Relaxed structures from a DFT study of Si2Cl6 adsorbed on hydroxylated rutile SnO2(110), with 4.7 terminal OH and 4.7 bridging OH per nm²

They can include metastable forms and reference structures, such as a clean host or a free molecule. Learned potentials proposed many of the starting structures, and made any amorphous part.

A slab (Cl6H24O108Si2Sn48), relaxed in r2SCAN+rVV10 with the first 90 atoms held:
188
Lattice="11.7086 0 0 4.0184 10.9974 0 0 0 36" pbc="T T F"
H 0.828 0.143 5.003
H 3.453 1.976 5.006
H 6.062 3.806 5
H 8.692 5.643 5.003
H 11.317 7.475 5.007
H 13.927 9.304 5.001
O 2.922 1.295 5.444
O 5.537 3.125 5.444
O 8.164 4.962 5.444
O 10.786 6.794 5.445
O 13.402 8.622 5.445
O 4.319 10.459 5.444
H 6.565 1.755 5.693
H 9.187 3.588 5.692
H 11.807 5.422 5.694
H 2.718 7.256 5.695
H 5.341 9.089 5.694
H 7.963 10.921 5.693
O 7.095 1.01 6.107
O 9.716 2.843 6.107
O 12.337 4.676 6.109
O 3.249 6.51 6.108
O 5.871 8.343 6.108
O 8.492 10.176 6.108
O 9.669 0.12 7.24
O 12.29 1.953 7.241
O 3.202 3.786 7.242
O 5.824 5.619 7.24
O 8.445 7.452 7.241
O 11.066 9.284 7.242
Sn 2.659 1.777 7.392
Sn 5.279 3.61 7.392
Sn 7.901 5.443 7.391
Sn 10.522 7.275 7.392
Sn 13.143 9.109 7.392
Sn 4.056 10.942 7.392
Sn 8.5 1.793 7.465
Sn 11.122 3.626 7.466
Sn 2.034 5.459 7.466
Sn 4.655 7.292 7.465
Sn 7.277 9.125 7.465
Sn 9.898 10.958 7.466
O 4.719 1.633 7.638
O 7.339 3.466 7.635
O 9.961 5.299 7.638
O 12.582 7.132 7.638
O 3.494 8.965 7.635
O 6.116 10.798 7.637
O 7.262 0.776 8.745
O 9.883 2.609 8.745
O 12.504 4.442 8.746
O 3.417 6.274 8.745
O 6.038 8.107 8.745
O 8.659 9.94 8.746
O 11.658 0.071 9.449
O 2.571 1.904 9.449
O 5.192 3.738 9.449
O 7.813 5.571 9.449
O 10.434 7.403 9.45
O 13.056 9.236 9.45
Sn 1.314 0.911 10.747
O 5.114 1.058 10.712
Sn 3.936 2.744 10.747
O 7.735 2.891 10.712
Sn 6.556 4.577 10.747
O 10.356 4.724 10.713
Sn 9.178 6.41 10.747
O 12.977 6.557 10.713
Sn 11.799 8.243 10.747
O 3.89 8.39 10.713
Sn 14.42 10.076 10.748
O 6.511 10.223 10.714
Sn 7.173 0.904 10.802
Sn 9.794 2.737 10.802
Sn 12.415 4.57 10.802
Sn 3.328 6.403 10.802
Sn 5.949 8.236 10.802
Sn 8.57 10.069 10.803
O 9.226 0.759 10.857
O 11.847 2.592 10.857
O 2.76 4.425 10.857
O 5.381 6.258 10.858
O 8.002 8.091 10.858
O 10.623 9.924 10.857
O 2.657 1.782 12.054
O 5.278 3.615 12.054
O 7.899 5.448 12.054
O 10.52 7.28 12.055
O 13.141 9.114 12.055
O 4.054 10.947 12.054
O 7.123 0.975 12.848
O 9.744 2.808 12.848
O 12.366 4.641 12.847
O 3.278 6.475 12.848
O 5.897 8.306 12.847
O 8.522 10.141 12.847
O 9.642 0.164 14.043
O 12.262 1.997 14.045
O 3.178 3.83 14.046
O 5.797 5.662 14.044
O 8.417 7.495 14.045
O 11.04 9.33 14.046
Sn 11.694 0.019 14.1
Sn 2.608 1.852 14.098
Sn 5.23 3.685 14.102
Sn 7.85 5.517 14.101
Sn 10.471 7.351 14.099
Sn 7.241 9.176 14.149
Sn 13.093 9.184 14.101
Sn 5.848 0.014 14.156
O 4.668 1.698 14.188
Sn 8.466 1.844 14.153
O 7.289 3.53 14.192
Sn 11.087 3.679 14.155
O 9.909 5.364 14.188
Sn 13.709 5.511 14.153
O 12.531 7.197 14.19
Sn 4.621 7.343 14.155
O 3.443 9.029 14.189
O 6.063 10.862 14.189
O 12.456 4.515 15.448
O 8.607 10.012 15.443
O 7.212 0.857 15.459
O 9.827 2.682 15.452
O 3.367 6.348 15.452
O 5.988 8.181 15.451
O 11.603 0.145 16.157
O 2.523 1.976 16.153
O 5.15 3.808 16.16
O 7.761 5.636 16.159
O 10.383 7.477 16.153
O 13.006 9.314 16.157
O 10.307 4.787 17.239
O 5.061 1.118 17.253
O 7.688 2.947 17.313
O 12.929 6.619 17.26
O 3.84 8.45 17.265
O 6.461 10.281 17.259
Sn 1.284 0.958 17.431
Sn 3.903 2.791 17.433
Sn 6.525 4.625 17.448
Sn 9.148 6.456 17.431
Sn 11.768 8.289 17.433
Sn 14.388 10.124 17.44
Sn 7.123 0.97 17.523
Sn 9.752 2.809 17.506
Sn 12.366 4.642 17.505
Sn 3.279 6.473 17.51
Sn 5.899 8.305 17.51
Sn 8.52 10.136 17.492
O 11.828 2.631 17.645
O 10.595 9.958 17.642
O 9.201 0.803 17.681
O 2.734 4.465 17.658
O 5.356 6.297 17.665
O 7.977 8.13 17.658
O 2.686 1.742 18.792
O 5.299 3.578 18.8
O 7.936 5.413 18.799
O 10.552 7.239 18.791
O 13.173 9.07 18.79
O 4.091 10.907 18.794
H 3.218 0.996 19.201
H 5.812 2.835 19.23
H 8.474 4.673 19.211
H 11.087 6.49 19.2
H 13.701 8.327 19.21
H 4.622 10.159 19.206
O 9.574 3.36 19.443
O 12.089 5.121 19.45
O 8.273 10.636 19.437
O 6.764 1.353 19.483
O 3.019 6.957 19.458
O 5.639 8.79 19.457
H 6.085 0.714 19.762
H 11.515 4.456 19.859
H 2.5 6.275 19.907
H 5.106 8.112 19.898
H 7.792 9.947 19.917
H 9.189 2.667 19.997
Cl 9.624 0.531 21.299
Cl 10.913 9.6 21.395
Cl 7.407 3.661 21.885
Cl 4.7 1.726 22.014
Si 7.931 0.074 22.341
Si 6.594 1.986 22.716
Cl 12.533 10.356 24.157
Cl 6.481 2.287 24.727

A slab (Cl6H24O108Si2Sn48), relaxed in r2SCAN+rVV10 with the first 90 atoms held:
188
Lattice="11.7086 0 0 4.0184 10.9974 0 0 0 36" pbc="T T F"
H 0.828 0.143 5.003
H 3.453 1.976 5.006
H 6.062 3.806 5
H 8.692 5.643 5.003
H 11.317 7.475 5.007
H 13.927 9.304 5.001
O 2.922 1.295 5.444
O 5.537 3.125 5.444
O 8.164 4.962 5.444
O 10.786 6.794 5.445
O 13.402 8.622 5.445
O 4.319 10.459 5.444
H 6.565 1.755 5.693
H 9.187 3.588 5.692
H 11.807 5.422 5.694
H 2.718 7.256 5.695
H 5.341 9.089 5.694
H 7.963 10.921 5.693
O 7.095 1.01 6.107
O 9.716 2.843 6.107
O 12.337 4.676 6.109
O 3.249 6.51 6.108
O 5.871 8.343 6.108
O 8.492 10.176 6.108
O 9.669 0.12 7.24
O 12.29 1.953 7.241
O 3.202 3.786 7.242
O 5.824 5.619 7.24
O 8.445 7.452 7.241
O 11.066 9.284 7.242
Sn 2.659 1.777 7.392
Sn 5.279 3.61 7.392
Sn 7.901 5.443 7.391
Sn 10.522 7.275 7.392
Sn 13.143 9.109 7.392
Sn 4.056 10.942 7.392
Sn 8.5 1.793 7.465
Sn 11.122 3.626 7.466
Sn 2.034 5.459 7.466
Sn 4.655 7.292 7.465
Sn 7.277 9.125 7.465
Sn 9.898 10.958 7.466
O 4.719 1.633 7.638
O 7.339 3.466 7.635
O 9.961 5.299 7.638
O 12.582 7.132 7.638
O 3.494 8.965 7.635
O 6.116 10.798 7.637
O 7.262 0.776 8.745
O 9.883 2.609 8.745
O 12.504 4.442 8.746
O 3.417 6.274 8.745
O 6.038 8.107 8.745
O 8.659 9.94 8.746
O 11.658 0.071 9.449
O 2.571 1.904 9.449
O 5.192 3.738 9.449
O 7.813 5.571 9.449
O 10.434 7.403 9.45
O 13.056 9.236 9.45
Sn 1.314 0.911 10.747
O 5.114 1.058 10.712
Sn 3.936 2.744 10.747
O 7.735 2.891 10.712
Sn 6.556 4.577 10.747
O 10.356 4.724 10.713
Sn 9.178 6.41 10.747
O 12.977 6.557 10.713
Sn 11.799 8.243 10.747
O 3.89 8.39 10.713
Sn 14.42 10.076 10.748
O 6.511 10.223 10.714
Sn 7.173 0.904 10.802
Sn 9.794 2.737 10.802
Sn 12.415 4.57 10.802
Sn 3.328 6.403 10.802
Sn 5.949 8.236 10.802
Sn 8.57 10.069 10.803
O 9.226 0.759 10.857
O 11.847 2.592 10.857
O 2.76 4.425 10.857
O 5.381 6.258 10.858
O 8.002 8.091 10.858
O 10.623 9.924 10.857
O 2.657 1.782 12.054
O 5.278 3.615 12.054
O 7.899 5.448 12.054
O 10.52 7.28 12.055
O 13.141 9.114 12.055
O 4.054 10.947 12.054
O 7.128 0.975 12.844
O 12.366 4.632 12.848
O 3.283 6.471 12.847
O 5.897 8.3 12.846
O 8.522 10.137 12.843
O 9.753 2.806 12.852
O 9.642 0.164 14.043
O 11.04 9.331 14.045
Sn 5.851 0.013 14.14
Sn 11.695 0.016 14.101
Sn 2.61 1.85 14.102
Sn 8.472 1.845 14.147
O 12.263 1.994 14.064
Sn 5.233 3.681 14.108
O 3.183 3.825 14.058
Sn 7.851 5.513 14.103
Sn 13.71 5.508 14.15
O 5.799 5.66 14.055
Sn 10.473 7.348 14.097
O 8.416 7.493 14.054
Sn 7.238 9.173 14.141
Sn 13.096 9.181 14.101
O 4.671 1.694 14.185
O 7.29 3.526 14.188
Sn 11.084 3.676 14.173
O 9.908 5.361 14.179
O 12.532 7.197 14.184
Sn 4.622 7.342 14.163
O 3.445 9.028 14.181
O 6.063 10.861 14.186
O 12.46 4.513 15.444
O 3.37 6.341 15.447
O 8.595 10.036 15.43
O 7.202 0.876 15.45
O 9.801 2.682 15.474
O 5.988 8.199 15.454
O 10.387 7.472 16.143
O 11.606 0.132 16.159
O 2.556 1.941 16.164
O 5.181 3.77 16.175
O 7.773 5.597 16.164
O 13.011 9.321 16.153
O 10.311 4.779 17.201
O 12.94 6.615 17.239
O 3.841 8.444 17.245
O 5.088 1.118 17.346
O 6.486 10.289 17.311
Sn 1.282 0.952 17.433
Sn 3.906 2.794 17.45
Sn 9.16 6.445 17.424
Sn 11.782 8.273 17.426
Sn 14.395 10.111 17.449
Sn 7.136 0.937 17.499
Sn 9.76 2.809 17.543
O 7.665 2.907 17.463
Sn 6.527 4.628 17.474
Sn 12.365 4.641 17.502
Sn 3.285 6.465 17.508
Sn 5.898 8.305 17.52
Sn 8.528 10.11 17.464
O 11.838 2.623 17.605
O 2.726 4.46 17.622
O 5.364 6.308 17.623
O 7.982 8.123 17.639
O 10.604 9.944 17.554
O 9.187 0.793 17.718
O 2.654 1.781 18.8
O 5.207 3.711 18.784
O 7.933 5.446 18.795
O 10.558 7.235 18.772
O 13.174 9.069 18.78
O 4.095 10.901 18.792
H 11.095 6.494 19.2
H 13.69 8.336 19.229
H 4.622 10.151 19.215
H 3.131 1.117 19.342
H 8.438 4.743 19.286
O 9.734 3.433 19.444
O 12.088 5.129 19.435
O 3.038 6.958 19.448
O 5.604 8.78 19.454
O 8.457 10.58 19.451
H 5.734 0.245 19.577
O 6.623 0.816 19.593
H 5.622 3.376 19.626
H 11.475 4.479 19.822
H 2.551 6.275 19.929
H 5.065 8.103 19.888
H 9.39 2.804 20.096
H 8.332 9.833 20.051
Cl 7.052 3.226 21.079
Si 7.143 0.769 21.204
Cl 11.062 9.622 21.351
Cl 9.183 0.914 21.471
Cl 3.898 2.145 21.838
Si 5.471 1.219 22.806
Cl 8.677 10.538 23.64
Cl 6.143 2.382 24.329

A slab (Cl6H24O108Si2Sn48), relaxed in r2SCAN+rVV10 with the first 90 atoms held:
188
Lattice="11.7086 0 0 4.0184 10.9974 0 0 0 36" pbc="T T F"
H 0.828 0.143 5.003
H 3.453 1.976 5.006
H 6.062 3.806 5
H 8.692 5.643 5.003
H 11.317 7.475 5.007
H 13.927 9.304 5.001
O 2.922 1.295 5.444
O 5.537 3.125 5.444
O 8.164 4.962 5.444
O 10.786 6.794 5.445
O 13.402 8.622 5.445
O 4.319 10.459 5.444
H 6.565 1.755 5.693
H 9.187 3.588 5.692
H 11.807 5.422 5.694
H 2.718 7.256 5.695
H 5.341 9.089 5.694
H 7.963 10.921 5.693
O 7.095 1.01 6.107
O 9.716 2.843 6.107
O 12.337 4.676 6.109
O 3.249 6.51 6.108
O 5.871 8.343 6.108
O 8.492 10.176 6.108
O 9.669 0.12 7.24
O 12.29 1.953 7.241
O 3.202 3.786 7.242
O 5.824 5.619 7.24
O 8.445 7.452 7.241
O 11.066 9.284 7.242
Sn 2.659 1.777 7.392
Sn 5.279 3.61 7.392
Sn 7.901 5.443 7.391
Sn 10.522 7.275 7.392
Sn 13.143 9.109 7.392
Sn 4.056 10.942 7.392
Sn 8.5 1.793 7.465
Sn 11.122 3.626 7.466
Sn 2.034 5.459 7.466
Sn 4.655 7.292 7.465
Sn 7.277 9.125 7.465
Sn 9.898 10.958 7.466
O 4.719 1.633 7.638
O 7.339 3.466 7.635
O 9.961 5.299 7.638
O 12.582 7.132 7.638
O 3.494 8.965 7.635
O 6.116 10.798 7.637
O 7.262 0.776 8.745
O 9.883 2.609 8.745
O 12.504 4.442 8.746
O 3.417 6.274 8.745
O 6.038 8.107 8.745
O 8.659 9.94 8.746
O 11.658 0.071 9.449
O 2.571 1.904 9.449
O 5.192 3.738 9.449
O 7.813 5.571 9.449
O 10.434 7.403 9.45
O 13.056 9.236 9.45
Sn 1.314 0.911 10.747
O 5.114 1.058 10.712
Sn 3.936 2.744 10.747
O 7.735 2.891 10.712
Sn 6.556 4.577 10.747
O 10.356 4.724 10.713
Sn 9.178 6.41 10.747
O 12.977 6.557 10.713
Sn 11.799 8.243 10.747
O 3.89 8.39 10.713
Sn 14.42 10.076 10.748
O 6.511 10.223 10.714
Sn 7.173 0.904 10.802
Sn 9.794 2.737 10.802
Sn 12.415 4.57 10.802
Sn 3.328 6.403 10.802
Sn 5.949 8.236 10.802
Sn 8.57 10.069 10.803
O 9.226 0.759 10.857
O 11.847 2.592 10.857
O 2.76 4.425 10.857
O 5.381 6.258 10.858
O 8.002 8.091 10.858
O 10.623 9.924 10.857
O 2.657 1.782 12.054
O 5.278 3.615 12.054
O 7.899 5.448 12.054
O 10.52 7.28 12.055
O 13.141 9.114 12.055
O 4.054 10.947 12.054
O 7.122 0.977 12.847
O 9.744 2.81 12.847
O 12.366 4.643 12.848
O 3.278 6.476 12.848
O 5.899 8.308 12.848
O 8.52 10.141 12.848
O 9.642 0.165 14.043
O 12.263 1.999 14.044
O 3.176 3.832 14.043
O 5.796 5.663 14.044
O 8.418 7.497 14.045
O 11.04 9.33 14.043
Sn 11.695 0.02 14.1
Sn 2.608 1.854 14.1
Sn 5.228 3.686 14.101
Sn 7.849 5.519 14.098
Sn 10.472 7.352 14.099
Sn 13.092 9.185 14.101
Sn 5.845 0.013 14.155
O 4.667 1.699 14.191
Sn 8.466 1.846 14.152
O 7.287 3.532 14.191
Sn 11.087 3.68 14.154
O 9.909 5.365 14.19
Sn 13.71 5.513 14.154
O 12.531 7.198 14.191
Sn 4.621 7.345 14.156
O 3.443 9.031 14.19
Sn 7.242 9.178 14.155
O 6.064 10.864 14.19
O 9.832 2.682 15.448
O 7.211 0.852 15.452
O 12.455 4.518 15.451
O 3.366 6.348 15.456
O 5.987 8.182 15.453
O 8.609 10.015 15.453
O 11.606 0.146 16.155
O 2.52 1.984 16.157
O 5.138 3.814 16.16
O 7.758 5.647 16.153
O 10.387 7.481 16.154
O 13.005 9.311 16.159
O 10.303 4.785 17.247
O 5.064 1.123 17.267
O 7.685 2.954 17.266
O 12.929 6.62 17.275
O 3.84 8.453 17.262
O 6.462 10.287 17.257
Sn 1.281 0.961 17.433
Sn 3.902 2.795 17.442
Sn 6.525 4.627 17.435
Sn 9.147 6.462 17.427
Sn 11.767 8.294 17.441
Sn 14.389 10.126 17.438
Sn 7.124 0.976 17.509
Sn 9.745 2.81 17.504
Sn 12.362 4.644 17.507
Sn 3.28 6.476 17.515
Sn 5.899 8.312 17.51
Sn 8.52 10.142 17.51
O 9.201 0.803 17.661
O 11.821 2.635 17.657
O 2.731 4.468 17.676
O 5.359 6.302 17.668
O 7.976 8.133 17.662
O 10.597 9.966 17.661
O 2.687 1.738 18.792
O 5.311 3.58 18.8
O 7.943 5.404 18.784
O 10.548 7.241 18.791
O 13.173 9.078 18.797
O 4.085 10.911 18.792
H 3.219 0.994 19.209
H 5.84 2.836 19.217
H 8.475 4.656 19.196
H 11.077 6.489 19.2
H 13.704 8.336 19.214
H 4.62 10.164 19.203
O 6.867 1.452 19.458
O 9.494 3.305 19.454
O 12.055 5.112 19.451
O 3.041 6.979 19.46
O 5.642 8.824 19.452
O 8.26 10.627 19.459
H 6.322 0.777 19.89
H 8.977 2.625 19.908
H 11.483 4.444 19.858
H 2.563 6.29 19.943
H 5.136 8.141 19.917
H 7.726 9.949 19.9
Cl 2.611 3.968 21.319
Cl 6.396 6.09 21.342
Cl 5.373 2.415 22.331
Si 4.023 3.874 22.779
Si 5.131 5.918 22.923
Cl 3.78 7.441 22.882
Cl 3.129 3.455 24.558
Cl 6.192 5.992 24.657

A slab (Cl6H24O108Si2Sn48), relaxed in r2SCAN+rVV10 with the first 90 atoms held:
188
Lattice="11.7086 0 0 4.0184 10.9974 0 0 0 36" pbc="T T F"
H 0.828 0.143 5.003
H 3.453 1.976 5.006
H 6.062 3.806 5
H 8.692 5.643 5.003
H 11.317 7.475 5.007
H 13.927 9.304 5.001
O 2.922 1.295 5.444
O 5.537 3.125 5.444
O 8.164 4.962 5.444
O 10.786 6.794 5.445
O 13.402 8.622 5.445
O 4.319 10.459 5.444
H 6.565 1.755 5.693
H 9.187 3.588 5.692
H 11.807 5.422 5.694
H 2.718 7.256 5.695
H 5.341 9.089 5.694
H 7.963 10.921 5.693
O 7.095 1.01 6.107
O 9.716 2.843 6.107
O 12.337 4.676 6.109
O 3.249 6.51 6.108
O 5.871 8.343 6.108
O 8.492 10.176 6.108
O 9.669 0.12 7.24
O 12.29 1.953 7.241
O 3.202 3.786 7.242
O 5.824 5.619 7.24
O 8.445 7.452 7.241
O 11.066 9.284 7.242
Sn 2.659 1.777 7.392
Sn 5.279 3.61 7.392
Sn 7.901 5.443 7.391
Sn 10.522 7.275 7.392
Sn 13.143 9.109 7.392
Sn 4.056 10.942 7.392
Sn 8.5 1.793 7.465
Sn 11.122 3.626 7.466
Sn 2.034 5.459 7.466
Sn 4.655 7.292 7.465
Sn 7.277 9.125 7.465
Sn 9.898 10.958 7.466
O 4.719 1.633 7.638
O 7.339 3.466 7.635
O 9.961 5.299 7.638
O 12.582 7.132 7.638
O 3.494 8.965 7.635
O 6.116 10.798 7.637
O 7.262 0.776 8.745
O 9.883 2.609 8.745
O 12.504 4.442 8.746
O 3.417 6.274 8.745
O 6.038 8.107 8.745
O 8.659 9.94 8.746
O 11.658 0.071 9.449
O 2.571 1.904 9.449
O 5.192 3.738 9.449
O 7.813 5.571 9.449
O 10.434 7.403 9.45
O 13.056 9.236 9.45
Sn 1.314 0.911 10.747
O 5.114 1.058 10.712
Sn 3.936 2.744 10.747
O 7.735 2.891 10.712
Sn 6.556 4.577 10.747
O 10.356 4.724 10.713
Sn 9.178 6.41 10.747
O 12.977 6.557 10.713
Sn 11.799 8.243 10.747
O 3.89 8.39 10.713
Sn 14.42 10.076 10.748
O 6.511 10.223 10.714
Sn 7.173 0.904 10.802
Sn 9.794 2.737 10.802
Sn 12.415 4.57 10.802
Sn 3.328 6.403 10.802
Sn 5.949 8.236 10.802
Sn 8.57 10.069 10.803
O 9.226 0.759 10.857
O 11.847 2.592 10.857
O 2.76 4.425 10.857
O 5.381 6.258 10.858
O 8.002 8.091 10.858
O 10.623 9.924 10.857
O 2.657 1.782 12.054
O 5.278 3.615 12.054
O 7.899 5.448 12.054
O 10.52 7.28 12.055
O 13.141 9.114 12.055
O 4.054 10.947 12.054
O 7.125 0.974 12.845
O 9.75 2.806 12.85
O 12.367 4.633 12.846
O 3.283 6.471 12.846
O 5.9 8.301 12.847
O 8.522 10.137 12.846
O 9.642 0.164 14.043
O 11.04 9.333 14.047
Sn 5.849 0.014 14.146
Sn 11.695 0.015 14.102
Sn 2.608 1.85 14.099
Sn 8.469 1.843 14.145
O 12.261 1.995 14.06
Sn 5.235 3.683 14.108
O 3.183 3.826 14.063
Sn 7.851 5.513 14.105
Sn 13.711 5.51 14.15
O 5.8 5.66 14.054
Sn 10.472 7.35 14.097
O 8.415 7.493 14.056
Sn 7.239 9.175 14.148
Sn 13.096 9.181 14.101
O 4.67 1.696 14.188
O 7.291 3.527 14.188
Sn 11.084 3.678 14.164
O 9.907 5.363 14.179
O 12.531 7.197 14.184
Sn 4.624 7.344 14.161
O 3.445 9.028 14.18
O 6.063 10.861 14.185
O 12.454 4.516 15.437
O 3.372 6.344 15.445
O 8.6 10.032 15.441
O 7.199 0.879 15.452
O 9.8 2.688 15.464
O 5.987 8.197 15.457
O 10.381 7.479 16.145
O 11.608 0.127 16.16
O 2.549 1.936 16.156
O 5.188 3.776 16.177
O 7.77 5.6 16.17
O 13.012 9.318 16.152
O 10.306 4.784 17.201
O 12.936 6.617 17.235
O 5.088 1.123 17.335
O 3.838 8.443 17.252
O 6.485 10.286 17.31
Sn 1.282 0.947 17.436
Sn 3.896 2.796 17.429
Sn 9.157 6.448 17.429
Sn 11.78 8.275 17.422
Sn 7.135 0.944 17.506
Sn 9.764 2.806 17.525
O 7.665 2.914 17.471
Sn 6.528 4.629 17.482
Sn 12.36 4.643 17.495
Sn 3.283 6.464 17.505
Sn 5.897 8.307 17.523
Sn 8.53 10.116 17.481
Sn 14.39 10.111 17.453
O 11.838 2.624 17.594
O 2.716 4.464 17.601
O 5.366 6.306 17.635
O 7.98 8.121 17.65
O 10.612 9.954 17.589
O 9.188 0.796 17.672
O 2.641 1.805 18.787
O 5.183 3.707 18.767
O 7.944 5.421 18.811
O 10.56 7.233 18.776
O 13.167 9.059 18.785
O 4.09 10.902 18.793
H 11.101 6.484 19.189
H 13.689 8.324 19.224
H 4.616 10.156 19.221
H 8.473 4.707 19.264
H 3.125 1.195 19.383
O 9.722 3.411 19.433
O 12.084 5.134 19.429
O 3.031 6.943 19.449
O 8.463 10.594 19.446
O 5.603 8.779 19.459
H 5.723 0.428 19.626
O 6.625 0.941 19.615
H 5.222 3.37 19.697
H 11.477 4.481 19.819
H 2.533 6.26 19.919
H 5.059 8.103 19.89
H 9.55 2.695 20.069
H 8.293 9.864 20.055
Cl 9.057 0.749 21.036
Si 6.971 1.422 21.215
Cl 4.735 2.154 21.31
Cl 7.511 3.378 21.647
Cl 10.692 8.998 21.665
Si 10.582 10.722 22.791
Cl 8.761 10.715 23.7
Cl 11.998 10.684 24.249

A slab (Cl6H24O108Si2Sn48), relaxed in r2SCAN+rVV10 with the first 90 atoms held:
188
Lattice="11.7086 0 0 4.0184 10.9974 0 0 0 36" pbc="T T F"
H 0.828 0.143 5.003
H 3.453 1.976 5.006
H 6.062 3.806 5
H 8.692 5.643 5.003
H 11.317 7.475 5.007
H 13.927 9.304 5.001
O 2.922 1.295 5.444
O 5.537 3.125 5.444
O 8.164 4.962 5.444
O 10.786 6.794 5.445
O 13.402 8.622 5.445
O 4.319 10.459 5.444
H 6.565 1.755 5.693
H 9.187 3.588 5.692
H 11.807 5.422 5.694
H 2.718 7.256 5.695
H 5.341 9.089 5.694
H 7.963 10.921 5.693
O 7.095 1.01 6.107
O 9.716 2.843 6.107
O 12.337 4.676 6.109
O 3.249 6.51 6.108
O 5.871 8.343 6.108
O 8.492 10.176 6.108
O 9.669 0.12 7.24
O 12.29 1.953 7.241
O 3.202 3.786 7.242
O 5.824 5.619 7.24
O 8.445 7.452 7.241
O 11.066 9.284 7.242
Sn 2.659 1.777 7.392
Sn 5.279 3.61 7.392
Sn 7.901 5.443 7.391
Sn 10.522 7.275 7.392
Sn 13.143 9.109 7.392
Sn 4.056 10.942 7.392
Sn 8.5 1.793 7.465
Sn 11.122 3.626 7.466
Sn 2.034 5.459 7.466
Sn 4.655 7.292 7.465
Sn 7.277 9.125 7.465
Sn 9.898 10.958 7.466
O 4.719 1.633 7.638
O 7.339 3.466 7.635
O 9.961 5.299 7.638
O 12.582 7.132 7.638
O 3.494 8.965 7.635
O 6.116 10.798 7.637
O 7.262 0.776 8.745
O 9.883 2.609 8.745
O 12.504 4.442 8.746
O 3.417 6.274 8.745
O 6.038 8.107 8.745
O 8.659 9.94 8.746
O 11.658 0.071 9.449
O 2.571 1.904 9.449
O 5.192 3.738 9.449
O 7.813 5.571 9.449
O 10.434 7.403 9.45
O 13.056 9.236 9.45
Sn 1.314 0.911 10.747
O 5.114 1.058 10.712
Sn 3.936 2.744 10.747
O 7.735 2.891 10.712
Sn 6.556 4.577 10.747
O 10.356 4.724 10.713
Sn 9.178 6.41 10.747
O 12.977 6.557 10.713
Sn 11.799 8.243 10.747
O 3.89 8.39 10.713
Sn 14.42 10.076 10.748
O 6.511 10.223 10.714
Sn 7.173 0.904 10.802
Sn 9.794 2.737 10.802
Sn 12.415 4.57 10.802
Sn 3.328 6.403 10.802
Sn 5.949 8.236 10.802
Sn 8.57 10.069 10.803
O 9.226 0.759 10.857
O 11.847 2.592 10.857
O 2.76 4.425 10.857
O 5.381 6.258 10.858
O 8.002 8.091 10.858
O 10.623 9.924 10.857
O 2.657 1.782 12.054
O 5.278 3.615 12.054
O 7.899 5.448 12.054
O 10.52 7.28 12.055
O 13.141 9.114 12.055
O 4.054 10.947 12.054
O 7.118 0.957 12.862
O 9.748 2.8 12.853
O 12.373 4.635 12.857
O 3.287 6.464 12.856
O 5.921 8.306 12.867
O 8.526 10.126 12.876
Sn 11.7 0.012 14.099
O 9.645 0.162 14.108
Sn 2.615 1.838 14.1
Sn 8.459 1.838 14.137
O 12.268 1.994 14.109
Sn 5.232 3.679 14.091
Sn 11.093 3.676 14.134
O 3.171 3.826 14.114
Sn 7.857 5.508 14.098
Sn 13.708 5.508 14.146
O 5.803 5.664 14.11
Sn 10.477 7.342 14.097
Sn 4.634 7.35 14.134
O 8.42 7.49 14.125
Sn 13.099 9.177 14.099
O 11.042 9.323 14.126
Sn 5.839 0.004 14.179
O 4.669 1.696 14.233
O 7.291 3.528 14.222
O 9.913 5.356 14.23
O 12.535 7.191 14.223
O 3.449 9.026 14.226
Sn 7.249 9.176 14.186
O 6.064 10.855 14.237
O 7.198 0.881 15.485
O 9.831 2.703 15.455
O 12.421 4.544 15.496
O 3.358 6.383 15.457
O 5.951 8.207 15.516
O 8.581 10.038 15.53
O 11.639 0.095 16.209
O 2.544 1.92 16.206
O 5.156 3.791 16.181
O 7.796 5.602 16.211
O 10.425 7.413 16.195
O 13.059 9.256 16.199
O 5.067 1.116 17.417
Sn 3.915 2.787 17.444
O 7.714 2.969 17.36
Sn 6.517 4.612 17.445
O 12.954 6.625 17.422
Sn 1.28 0.948 17.471
Sn 7.133 0.97 17.522
Sn 9.761 2.766 17.462
Sn 12.378 4.627 17.532
O 10.297 4.75 17.54
Sn 3.295 6.446 17.461
Sn 9.158 6.454 17.459
Sn 11.766 8.298 17.451
O 3.846 8.423 17.543
Sn 14.39 10.117 17.474
O 6.469 10.27 17.511
Sn 5.92 8.279 17.562
Sn 8.539 10.125 17.592
O 9.216 0.796 17.674
O 2.753 4.466 17.677
O 7.981 8.107 17.715
O 10.62 9.968 17.656
O 11.805 2.625 17.765
O 5.338 6.275 17.755
O 2.64 1.824 18.839
O 5.299 3.593 18.852
O 7.92 5.397 18.884
O 10.536 7.267 18.858
O 13.106 9.155 18.871
O 4.046 10.958 18.884
H 5.822 2.867 19.277
H 11.056 6.564 19.307
H 13.567 8.48 19.399
H 4.54 10.279 19.382
O 7.064 1.496 19.513
H 2.292 2.341 19.575
O 9.312 2.906 19.633
O 12.353 5.108 19.557
H 7.578 5.968 19.588
O 2.786 6.615 19.642
O 5.723 8.464 19.618
H 8.929 3.8 19.72
H 8.526 2.286 19.765
H 13.733 5.968 19.801
H 6.645 0.804 20.047
Cl 8.556 10.385 20.006
H 11.97 4.439 20.134
H 3.498 6.458 20.29
Si 6.21 8.074 21.057
O 7.736 7.478 21.154
Cl 5.097 6.452 21.766
Cl 9.547 5.248 21.854
Cl 10.452 8.389 22.149
Si 8.881 7.136 22.243
Cl 5.928 9.576 22.391
Cl 8.108 7.153 24.112
